Relaxed structures: Pnma LaLuO3(100) on I4mm BaSrTi2O6(100) [perovskite (110)]

1 cell of LaLuO3(100) on 1 of BaSrTi2O6(100), with [001] along [010]; the film is strained by −3.5% and −4.4% in the plane and +3.5% along its normal. The learned potential PET-MAD placed the film on the substrate, for up to three pairs of terminations. DFT then relaxed up to 6 Å on each side of the interface, with the rest of the substrate held and the rest of the film rigid, and the same atoms of each slab alone.

The strained slab of Pnma LaLuO3(100) alone (14 La, 14 Lu and 42 O atoms), relaxed in r2SCAN+rVV10:
70
Lattice="5.5771 0 0 0 7.928 0 0 0 33.6" pbc="T T F"
O 3.601 1.791 6.689
O 3.601 6.025 6.689
O 0.67 7.872 7.101
La 2.837 3.908 7.244
Lu 5.494 1.822 7.619
O 5.226 3.908 7.588
Lu 5.494 5.994 7.619
La 2.81 7.872 7.827
O 1.694 2.4 8.812
O 1.694 5.416 8.812
O 4.588 1.5 9.463
O 4.588 6.315 9.463
La 0.166 3.908 10.223
O 2.139 7.872 10.299
Lu 2.812 1.919 10.626
Lu 2.812 5.896 10.626
O 3.499 3.908 10.903
La 5.528 7.872 11.047
O 1.097 2.396 11.86
O 1.097 5.419 11.86
O 3.88 1.443 12.504
O 3.88 6.372 12.504
La 2.732 3.907 13.342
O 0.717 7.871 13.394
Lu 0.036 1.927 13.716
Lu 0.035 5.888 13.716
O 4.93 3.907 14.04
La 2.917 7.871 14.091
O 1.766 2.41 14.928
O 1.769 5.406 14.928
O 4.555 1.443 15.585
O 4.557 6.371 15.587
La 0.127 3.907 16.425
O 2.141 7.872 16.475
Lu 2.823 1.926 16.798
Lu 2.823 5.889 16.797
O 3.505 3.907 17.122
La 5.518 7.871 17.172
O 1.092 2.409 18.011
O 1.091 5.407 18.01
O 3.88 1.443 18.666
O 3.88 6.372 18.667
La 2.732 3.907 19.505
O 0.717 7.871 19.557
Lu 0.036 1.927 19.879
Lu 0.035 5.888 19.879
O 4.93 3.907 20.203
La 2.917 7.871 20.253
O 1.766 2.41 21.091
O 1.769 5.406 21.091
O 4.555 1.443 21.748
O 4.557 6.371 21.75
La 0.12 3.908 22.546
O 2.133 7.872 22.664
Lu 2.834 1.93 22.982
Lu 2.835 5.886 22.981
O 3.515 3.908 23.32
La 5.482 7.871 23.39
O 1.036 2.36 24.127
O 1.038 5.453 24.128
O 3.932 1.43 24.808
O 3.934 6.384 24.809
La 2.819 3.91 25.793
O 0.496 7.872 25.928
Lu 0.144 2.033 25.991
Lu 0.147 5.783 25.993
La 2.796 7.874 26.387
O 4.943 3.908 26.511
O 2.041 2.068 26.945
O 2.041 5.749 26.946
